Relaxed structures from a DFT study of Cr on Ir's site at the antiphase boundary on (110) in IrAl (Pm-3m)

They can include metastable forms and reference structures, such as a clean host or a free molecule. Learned potentials proposed many of the starting structures, and made any amorphous part.

A guest at one site (Al66CrIr65, net moment 3 μB), relaxed in r2SCAN:
132
Lattice="0 8.4674 0 -8.9811 0 0 -1.4968 0.7234 23.4705" pbc="T T T"
Ir -8.981 1.731 0.933
Ir -5.984 1.731 0.935
Ir -2.987 1.731 0.932
Al -7.477 3.849 0.933
Al -4.491 3.849 0.933
Al -1.494 3.849 0.939
Ir -8.977 5.965 0.929
Ir -5.984 5.965 0.926
Ir -2.992 5.965 0.929
Al -7.477 8.079 0.934
Al -4.491 8.079 0.934
Al -1.494 8.079 0.939
Ir -8.978 3.844 3.035
Ir -5.985 3.844 3.036
Ir -2.992 3.844 3.036
Ir -8.978 8.077 3.036
Ir -5.985 8.078 3.036
Ir -2.992 8.077 3.036
Al -7.482 1.726 3.061
Al -4.488 1.726 3.061
Al -1.494 1.726 3.064
Al -7.481 5.959 3.06
Al -4.488 5.96 3.06
Al -1.494 5.959 3.059
Ir -8.979 1.718 5.143
Ir -5.985 1.718 5.143
Ir -2.991 1.718 5.143
Ir -8.979 5.951 5.143
Ir -5.985 5.951 5.143
Ir -2.992 5.951 5.143
Al -7.482 3.834 5.182
Al -4.488 3.834 5.182
Al -1.494 3.834 5.181
Al -7.482 8.067 5.182
Al -4.488 8.067 5.182
Al -1.494 8.067 5.181
Ir -8.979 3.816 7.242
Ir -5.985 3.816 7.243
Ir -2.991 3.816 7.243
Ir -8.979 8.05 7.242
Ir -5.985 8.049 7.243
Ir -2.991 8.05 7.243
Al -7.482 1.704 7.318
Al -4.488 1.704 7.318
Al -1.494 1.704 7.317
Al -7.482 5.937 7.317
Al -4.488 5.937 7.317
Al -1.494 5.937 7.317
Ir -8.979 1.586 9.363
Ir -5.985 1.585 9.363
Ir -2.991 1.585 9.363
Al -7.482 3.741 9.448
Al -4.488 3.741 9.448
Al -1.495 3.742 9.448
Ir -8.979 5.82 9.363
Ir -5.985 5.82 9.363
Ir -2.992 5.819 9.363
Al -7.482 7.975 9.448
Al -4.488 7.975 9.449
Al -1.495 7.975 9.449
Al -8.976 0.45 11.652
Al -5.982 0.449 11.652
Al -2.989 0.449 11.652
Ir -7.479 2.604 11.736
Ir -4.487 2.605 11.735
Ir -1.491 2.606 11.736
Al -8.976 4.684 11.652
Al -5.983 4.684 11.652
Al -2.989 4.684 11.652
Ir -7.479 6.84 11.737
Ir -4.485 6.839 11.737
Ir -1.491 6.839 11.737
Al -8.976 2.487 13.781
Al -5.983 2.487 13.781
Al -2.989 2.487 13.778
Al -8.976 6.721 13.783
Al -5.983 6.721 13.783
Al -2.989 6.721 13.783
Ir -7.479 4.608 13.857
Ir -4.486 4.609 13.858
Ir -1.491 4.609 13.858
Ir -7.479 8.843 13.858
Ir -4.487 8.842 13.858
Ir -1.491 8.842 13.858
Al -8.973 4.593 15.922
Al -5.986 4.593 15.922
Al -2.989 4.593 15.917
Al -8.973 8.823 15.922
Al -5.986 8.823 15.923
Al -2.989 8.823 15.917
Ir -7.479 2.473 15.951
Ir -4.482 2.473 15.954
Ir -1.496 2.473 15.954
Ir -7.479 6.706 15.961
Ir -4.487 6.707 15.958
Ir -1.491 6.707 15.958
Al -8.995 2.465 18.017
Al -5.964 2.465 18.017
Al -8.969 6.699 18.039
Al -5.99 6.699 18.039
Al -2.989 6.699 18.04
Al -2.989 2.465 18.053
Ir -7.48 4.554 18.095
Ir -4.481 4.585 18.062
Ir -1.498 4.585 18.062
Ir -7.48 8.84 18.095
Ir -4.481 8.811 18.062
Ir -1.498 8.811 18.062
Cr -7.48 2.459 20.17
Ir -4.524 2.459 20.177
Ir -1.455 2.459 20.176
Al -8.997 4.602 20.167
Al -5.964 4.602 20.167
Al -2.99 4.56 20.166
Ir -7.48 6.693 20.176
Ir -4.479 6.693 20.176
Ir -1.5 6.693 20.176
Al -8.996 8.785 20.167
Al -5.964 8.785 20.167
Al -2.99 8.827 20.166
Al -8.996 2.457 22.313
Al -5.965 2.457 22.313
Al -2.99 2.457 22.277
Ir -7.48 4.548 22.261
Ir -4.482 4.578 22.292
Ir -1.498 4.577 22.292
Al -8.97 6.69 22.291
Al -5.991 6.69 22.291
Al -2.99 6.69 22.291
Ir -7.48 8.834 22.261
Ir -4.482 8.803 22.292
Ir -1.499 8.803 22.292

A guest at one site (Al66CrIr65, net moment 4 μB), relaxed in r2SCAN:
132
Lattice="0 8.4674 0 -8.9811 0 0 -1.4968 0.7234 23.4705" pbc="T T T"
Ir -8.978 1.729 0.926
Ir -5.984 1.729 0.926
Ir -2.991 1.729 0.926
Al -7.481 3.845 0.934
Al -4.488 3.846 0.933
Al -1.493 3.846 0.933
Ir -8.978 5.963 0.927
Ir -5.984 5.963 0.927
Ir -2.991 5.963 0.926
Al -7.481 8.079 0.935
Al -4.487 8.079 0.936
Al -1.494 8.079 0.935
Ir -8.978 3.839 3.033
Ir -5.984 3.839 3.033
Ir -2.991 3.839 3.031
Ir -8.978 8.073 3.036
Ir -5.985 8.073 3.035
Ir -2.991 8.073 3.034
Al -7.481 1.721 3.057
Al -4.488 1.72 3.056
Al -1.494 1.72 3.056
Al -7.481 5.956 3.057
Al -4.487 5.957 3.055
Al -1.494 5.957 3.055
Ir -8.979 1.712 5.142
Ir -5.984 1.712 5.142
Ir -2.991 1.709 5.14
Ir -8.98 5.947 5.142
Ir -5.983 5.947 5.142
Ir -2.991 5.948 5.141
Al -7.482 3.828 5.172
Al -4.48 3.828 5.169
Al -1.502 3.828 5.169
Al -7.482 8.063 5.182
Al -4.49 8.062 5.18
Al -1.492 8.063 5.181
Ir -8.99 3.806 7.226
Ir -5.974 3.807 7.226
Ir -2.991 3.81 7.238
Ir -2.991 8.044 7.243
Al -7.481 1.692 7.324
Al -4.487 1.697 7.318
Al -1.494 1.697 7.319
Al -7.482 5.935 7.307
Al -4.483 5.932 7.319
Al -1.499 5.932 7.318
Ir -8.978 8.049 7.253
Ir -5.985 8.049 7.252
Al -7.482 3.764 9.314
Ir -8.976 1.611 9.402
Ir -5.985 1.609 9.401
Ir -2.991 1.593 9.359
Ir -8.976 5.822 9.355
Ir -5.991 5.821 9.356
Ir -2.992 5.803 9.372
Al -4.474 7.968 9.443
Al -1.508 7.969 9.443
Al -4.495 3.736 9.456
Al -1.488 3.737 9.456
Al -7.482 7.99 9.46
Al -2.989 0.477 11.649
Al -9.039 0.385 11.657
Al -5.919 0.385 11.657
Cr -7.478 2.537 11.656
Al -9.033 4.739 11.67
Al -5.926 4.739 11.671
Al -2.989 4.65 11.659
Ir -7.479 6.832 11.742
Ir -4.557 2.607 11.757
Ir -1.421 2.607 11.757
Ir -4.455 6.834 11.752
Ir -1.521 6.834 11.753
Al -8.996 2.493 13.823
Al -5.963 2.493 13.824
Al -2.989 2.493 13.771
Ir -7.479 4.572 13.806
Al -8.972 6.729 13.789
Al -5.987 6.729 13.789
Al -2.989 6.724 13.809
Ir -7.479 8.888 13.811
Ir -4.48 4.612 13.868
Ir -1.498 4.612 13.868
Ir -4.478 8.846 13.868
Ir -1.5 8.846 13.868
Al -8.97 4.598 15.916
Al -5.99 4.598 15.916
Al -2.989 4.597 15.932
Ir -7.48 6.715 15.949
Al -8.972 8.829 15.917
Al -5.987 8.829 15.917
Al -2.989 8.829 15.933
Ir -7.48 2.478 15.959
Ir -4.482 2.479 15.968
Ir -1.496 2.479 15.969
Ir -4.49 6.712 15.961
Ir -1.488 6.712 15.961
Al -8.978 2.47 18.048
Al -5.982 2.47 18.048
Al -8.975 6.704 18.046
Al -5.985 6.704 18.046
Al -2.989 6.704 18.047
Al -2.989 2.47 18.054
Ir -7.48 4.585 18.063
Ir -4.488 4.587 18.068
Ir -1.491 4.587 18.068
Ir -7.48 8.822 18.065
Ir -4.488 8.819 18.069
Ir -1.491 8.819 18.069
Ir -7.48 2.463 20.177
Ir -4.487 2.463 20.177
Ir -1.492 2.463 20.177
Al -8.977 4.58 20.167
Al -5.984 4.58 20.167
Al -2.99 4.581 20.167
Ir -7.48 6.697 20.173
Ir -4.487 6.696 20.176
Ir -1.492 6.696 20.176
Al -8.977 8.814 20.168
Al -5.984 8.814 20.168
Al -2.99 8.813 20.168
Al -8.978 2.458 22.288
Al -5.984 2.458 22.288
Al -2.99 2.458 22.287
Ir -7.481 4.576 22.286
Ir -4.487 4.575 22.286
Ir -1.493 4.575 22.286
Al -8.978 6.692 22.287
Al -5.984 6.692 22.287
Al -2.99 6.692 22.286
Ir -7.481 8.807 22.286
Ir -4.487 8.808 22.286
Ir -1.493 8.808 22.286

A guest at one site (Al66CrIr65, net moment 3.2 μB), relaxed in r2SCAN:
132
Lattice="0 8.4674 0 -8.9811 0 0 -1.4968 0.7234 23.4705" pbc="T T T"
Ir -8.978 1.731 0.926
Ir -5.984 1.731 0.927
Ir -2.99 1.731 0.926
Al -7.481 3.847 0.936
Al -4.487 3.847 0.936
Al -1.494 3.847 0.936
Ir -8.978 5.965 0.926
Ir -5.984 5.964 0.927
Ir -2.991 5.965 0.927
Al -7.481 8.081 0.936
Al -4.487 8.081 0.936
Al -1.494 8.081 0.936
Ir -8.978 3.844 3.033
Ir -5.985 3.844 3.033
Ir -2.991 3.844 3.034
Ir -8.978 8.077 3.033
Ir -5.985 8.077 3.033
Ir -2.991 8.078 3.033
Al -7.482 1.726 3.056
Al -4.488 1.726 3.056
Al -1.494 1.726 3.056
Al -7.482 5.959 3.057
Al -4.488 5.959 3.057
Al -1.494 5.959 3.057
Ir -8.979 1.718 5.139
Ir -5.985 1.718 5.139
Ir -2.991 1.718 5.14
Ir -8.978 5.951 5.14
Ir -5.985 5.952 5.14
Ir -2.991 5.952 5.141
Al -7.482 3.835 5.179
Al -4.488 3.835 5.18
Al -1.494 3.835 5.179
Al -7.482 8.067 5.178
Al -4.489 8.067 5.178
Al -1.494 8.067 5.178
Ir -8.978 3.818 7.241
Ir -5.986 3.819 7.241
Ir -2.991 3.819 7.241
Ir -8.979 8.049 7.239
Ir -5.985 8.049 7.239
Ir -2.992 8.05 7.239
Al -7.482 1.704 7.308
Al -4.485 1.706 7.311
Al -1.497 1.705 7.311
Al -7.482 5.939 7.319
Al -4.489 5.938 7.316
Al -1.493 5.938 7.316
Ir -8.98 1.598 9.347
Ir -5.983 1.596 9.347
Ir -2.992 1.587 9.361
Al -4.488 3.744 9.446
Al -1.495 3.745 9.447
Ir -8.982 5.826 9.369
Ir -5.983 5.826 9.369
Ir -2.992 5.823 9.364
Al -7.482 7.975 9.448
Al -4.485 7.978 9.438
Al -1.498 7.979 9.437
Al -7.482 3.743 9.45
Al -8.999 0.462 11.607
Al -5.96 0.461 11.607
Al -2.989 4.689 11.65
Al -2.989 0.451 11.658
Ir -4.476 2.612 11.735
Ir -1.5 2.613 11.736
Al -8.971 4.68 11.652
Al -5.988 4.679 11.652
Ir -4.492 6.842 11.734
Ir -1.485 6.843 11.733
Ir -7.479 2.568 11.777
Ir -7.48 6.872 11.794
Al -9 2.513 13.789
Al -5.958 2.513 13.788
Al -2.989 2.467 13.785
Al -9.006 6.684 13.798
Al -5.953 6.684 13.798
Al -2.989 6.734 13.781
Cr -7.48 8.821 13.813
Ir -7.479 4.609 13.862
Ir -4.476 4.607 13.863
Ir -1.502 4.607 13.863
Ir -4.526 8.838 13.863
Ir -1.451 8.838 13.863
Ir -7.479 2.441 15.931
Al -8.97 4.589 15.929
Al -5.989 4.589 15.929
Al -2.989 4.588 15.93
Ir -7.479 6.735 15.937
Al -8.991 8.823 15.949
Al -5.968 8.823 15.948
Al -2.989 8.823 15.912
Ir -4.482 2.472 15.964
Ir -1.496 2.472 15.964
Ir -4.479 6.702 15.967
Ir -1.498 6.702 15.967
Al -8.972 2.465 18.043
Al -5.988 2.465 18.043
Al -2.989 2.464 18.049
Al -8.973 6.696 18.044
Al -5.987 6.696 18.045
Ir -7.48 4.58 18.068
Ir -4.487 4.579 18.07
Ir -1.491 4.579 18.07
Al -2.989 6.696 18.052
Ir -7.48 8.813 18.074
Ir -4.484 8.813 18.073
Ir -1.495 8.813 18.073
Ir -7.48 2.458 20.177
Ir -4.487 2.459 20.177
Ir -1.492 2.459 20.177
Al -8.976 4.576 20.169
Al -5.984 4.576 20.169
Al -2.99 4.576 20.169
Ir -7.48 6.694 20.179
Ir -4.487 6.692 20.178
Ir -1.492 6.692 20.178
Al -8.977 8.81 20.17
Al -5.983 8.81 20.17
Al -2.99 8.81 20.173
Al -8.978 2.456 22.287
Al -5.984 2.456 22.287
Al -2.99 2.457 22.287
Ir -7.481 4.573 22.287
Ir -4.487 4.573 22.287
Ir -1.493 4.573 22.287
Al -8.977 6.69 22.288
Al -5.984 6.69 22.288
Al -2.99 6.69 22.287
Ir -7.481 8.807 22.289
Ir -4.487 8.807 22.288
Ir -1.493 8.807 22.288

A guest at one site (Al66CrIr65, net moment 3 μB), relaxed in r2SCAN:
132
Lattice="0 8.4674 0 -8.9811 0 0 -1.4968 0.7234 23.4705" pbc="T T T"
Ir -8.978 1.731 0.928
Ir -5.984 1.731 0.928
Ir -2.99 1.731 0.928
Al -7.481 3.847 0.936
Al -4.487 3.847 0.936
Al -1.494 3.847 0.936
Ir -8.978 5.964 0.927
Ir -5.984 5.964 0.928
Ir -2.991 5.964 0.927
Al -7.481 8.081 0.937
Al -4.487 8.081 0.937
Al -1.494 8.08 0.936
Ir -8.978 3.843 3.034
Ir -5.985 3.844 3.034
Ir -2.991 3.843 3.034
Ir -8.978 8.077 3.034
Ir -5.985 8.077 3.034
Ir -2.991 8.077 3.034
Al -7.481 1.726 3.058
Al -4.488 1.726 3.058
Al -1.494 1.725 3.058
Al -7.482 5.959 3.058
Al -4.488 5.959 3.058
Al -1.494 5.959 3.058
Ir -8.979 1.718 5.141
Ir -5.985 1.718 5.14
Ir -2.991 1.718 5.141
Ir -8.978 5.951 5.141
Ir -5.985 5.951 5.141
Ir -2.991 5.951 5.14
Al -7.482 3.833 5.18
Al -4.488 3.833 5.179
Al -1.494 3.833 5.179
Al -7.482 8.067 5.18
Al -4.488 8.067 5.18
Al -1.494 8.067 5.18
Ir -8.978 3.816 7.241
Ir -5.985 3.816 7.241
Ir -2.991 3.816 7.24
Ir -2.991 8.05 7.24
Ir -8.979 8.05 7.241
Ir -5.985 8.05 7.24
Al -7.482 1.703 7.315
Al -4.488 1.704 7.315
Al -1.494 1.704 7.315
Al -7.482 5.938 7.316
Al -4.487 5.938 7.314
Al -1.494 5.938 7.314
Ir -8.977 1.585 9.362
Ir -5.988 1.585 9.362
Ir -2.991 1.585 9.361
Al -7.482 3.745 9.444
Al -4.488 3.743 9.443
Al -1.495 3.743 9.443
Ir -8.982 5.822 9.36
Ir -5.981 5.821 9.36
Ir -2.992 5.822 9.36
Al -7.482 7.972 9.448
Al -4.489 7.976 9.446
Al -1.494 7.976 9.447
Al -2.989 0.447 11.649
Al -2.989 4.69 11.647
Al -8.972 0.449 11.654
Al -5.987 0.449 11.654
Ir -7.48 2.61 11.725
Ir -4.475 2.607 11.729
Ir -1.503 2.608 11.728
Al -8.975 4.686 11.652
Al -5.984 4.686 11.652
Ir -7.48 6.833 11.747
Ir -4.49 6.84 11.736
Ir -1.488 6.841 11.737
Al -9 2.489 13.751
Al -5.959 2.489 13.751
Al -2.989 2.488 13.794
Al -8.97 6.722 13.784
Al -5.989 6.722 13.783
Al -2.989 6.723 13.779
Ir -7.48 4.58 13.89
Ir -4.48 4.614 13.854
Ir -1.499 4.614 13.854
Ir -4.481 8.841 13.857
Ir -1.497 8.841 13.857
Ir -7.48 8.873 13.893
Cr -7.48 2.469 15.932
Al -8.997 4.616 15.923
Al -5.962 4.616 15.923
Al -2.989 4.573 15.921
Al -8.998 8.796 15.926
Al -5.961 8.796 15.926
Al -2.989 8.84 15.923
Ir -4.524 2.471 15.964
Ir -1.453 2.472 15.964
Ir -7.479 6.706 15.961
Ir -4.478 6.706 15.962
Ir -1.5 6.706 15.962
Al -2.989 2.464 18.036
Ir -7.48 4.553 18.044
Ir -7.48 8.841 18.044
Al -8.992 2.464 18.071
Al -5.967 2.464 18.071
Ir -4.482 4.582 18.073
Ir -1.497 4.583 18.073
Al -8.97 6.698 18.051
Al -5.99 6.698 18.051
Al -2.989 6.697 18.051
Ir -4.48 8.81 18.075
Ir -1.498 8.81 18.075
Ir -7.48 2.458 20.184
Ir -4.484 2.458 20.182
Ir -1.495 2.458 20.182
Al -8.973 4.578 20.165
Al -5.988 4.578 20.165
Al -2.99 4.577 20.171
Ir -7.48 6.693 20.176
Ir -4.488 6.692 20.178
Ir -1.492 6.692 20.178
Al -8.973 8.808 20.166
Al -5.987 8.808 20.166
Al -2.99 8.808 20.172
Al -8.978 2.456 22.29
Al -5.984 2.456 22.29
Al -2.99 2.456 22.292
Ir -7.481 4.573 22.288
Ir -4.487 4.574 22.288
Ir -1.493 4.574 22.288
Al -8.977 6.69 22.289
Al -5.984 6.69 22.289
Al -2.99 6.69 22.288
Ir -7.481 8.808 22.289
Ir -4.487 8.806 22.288
Ir -1.493 8.806 22.288

A guest at one site (Al66CrIr65, net moment 3 μB), relaxed in r2SCAN:
132
Lattice="0 8.4674 0 -8.9811 0 0 -1.4968 0.7234 23.4705" pbc="T T T"
Ir -8.983 1.735 0.932
Ir -5.984 1.706 0.9
Ir -2.985 1.735 0.932
Al -7.474 3.847 0.94
Al -4.495 3.847 0.94
Al -1.494 3.847 0.94
Ir -8.983 5.961 0.932
Ir -5.984 5.991 0.9
Ir -2.985 5.96 0.932
Al -1.494 8.081 0.926
Al -7.499 8.081 0.962
Al -4.469 8.081 0.962
Ir -8.977 3.844 3.037
Ir -5.985 3.844 3.033
Ir -2.992 3.843 3.037
Ir -8.982 8.077 3.04
Ir -5.985 8.077 3.042
Ir -2.987 8.077 3.04
Al -7.478 1.728 3.056
Al -4.492 1.728 3.056
Al -1.494 1.728 3.061
Al -7.478 5.958 3.056
Al -4.492 5.958 3.056
Al -1.494 5.958 3.061
Ir -8.978 1.718 5.143
Ir -5.985 1.718 5.143
Ir -2.992 1.718 5.143
Ir -8.978 5.951 5.143
Ir -5.985 5.952 5.143
Ir -2.992 5.951 5.143
Al -7.481 3.834 5.183
Al -4.489 3.834 5.183
Al -1.494 3.833 5.182
Al -7.482 8.067 5.184
Al -4.488 8.067 5.184
Al -1.494 8.067 5.187
Ir -8.979 3.816 7.244
Ir -5.985 3.816 7.243
Ir -2.992 3.816 7.244
Ir -8.978 8.05 7.244
Ir -5.985 8.05 7.244
Ir -2.991 8.049 7.244
Al -7.482 1.704 7.318
Al -4.488 1.704 7.318
Al -1.494 1.704 7.317
Al -7.481 5.937 7.318
Al -4.488 5.937 7.318
Al -1.494 5.937 7.318
Ir -8.979 1.586 9.364
Ir -5.985 1.586 9.364
Ir -2.992 1.585 9.364
Al -7.482 3.741 9.449
Al -4.488 3.741 9.449
Al -1.495 3.741 9.449
Ir -8.979 5.819 9.364
Ir -5.985 5.819 9.364
Ir -2.992 5.819 9.364
Al -7.482 7.975 9.45
Al -4.488 7.975 9.45
Al -1.494 7.975 9.449
Al -8.976 0.45 11.652
Al -5.983 0.449 11.652
Al -2.989 0.45 11.652
Ir -7.479 2.605 11.738
Ir -4.486 2.605 11.738
Ir -1.492 2.605 11.738
Al -8.976 4.683 11.652
Al -5.982 4.683 11.653
Al -2.989 4.683 11.653
Ir -7.479 6.838 11.737
Ir -4.486 6.838 11.738
Ir -1.492 6.839 11.738
Al -8.976 2.487 13.784
Al -5.983 2.487 13.784
Al -2.989 2.487 13.784
Al -8.976 6.721 13.784
Al -5.983 6.721 13.784
Al -2.989 6.72 13.784
Ir -7.479 4.609 13.858
Ir -4.486 4.608 13.858
Ir -1.492 4.608 13.858
Ir -7.479 8.842 13.857
Ir -4.486 8.842 13.857
Ir -1.492 8.842 13.857
Al -8.976 4.591 15.919
Al -5.983 4.591 15.919
Al -2.989 4.591 15.919
Al -8.977 8.825 15.918
Al -5.983 8.825 15.918
Al -2.989 8.825 15.915
Ir -7.479 2.472 15.958
Ir -4.486 2.473 15.958
Ir -1.492 2.473 15.958
Ir -7.479 6.707 15.958
Ir -4.486 6.706 15.958
Ir -1.491 6.706 15.958
Al -8.973 2.466 18.045
Al -5.987 2.466 18.046
Al -2.989 2.467 18.04
Al -8.973 6.697 18.046
Al -5.987 6.697 18.046
Al -2.989 6.697 18.04
Ir -7.48 4.58 18.068
Ir -4.487 4.581 18.065
Ir -1.491 4.581 18.065
Ir -7.48 8.814 18.059
Ir -4.482 8.814 18.061
Ir -1.496 8.814 18.061
Al -8.996 8.81 20.139
Al -5.965 8.81 20.139
Ir -7.48 2.433 20.201
Ir -4.481 2.464 20.17
Ir -1.498 2.464 20.17
Al -8.97 4.577 20.161
Al -5.991 4.577 20.161
Al -2.99 4.577 20.162
Ir -7.48 6.719 20.201
Ir -4.481 6.689 20.17
Ir -1.498 6.689 20.17
Al -2.99 8.811 20.176
Al -2.99 2.441 22.286
Al -8.997 2.482 22.286
Al -5.965 2.482 22.286
Ir -7.481 4.574 22.286
Ir -4.48 4.574 22.286
Ir -1.5 4.574 22.286
Al -8.997 6.666 22.286
Al -5.965 6.666 22.286
Al -2.99 6.707 22.286
Cr -7.481 8.808 22.286
Ir -4.524 8.807 22.286
Ir -1.456 8.808 22.286
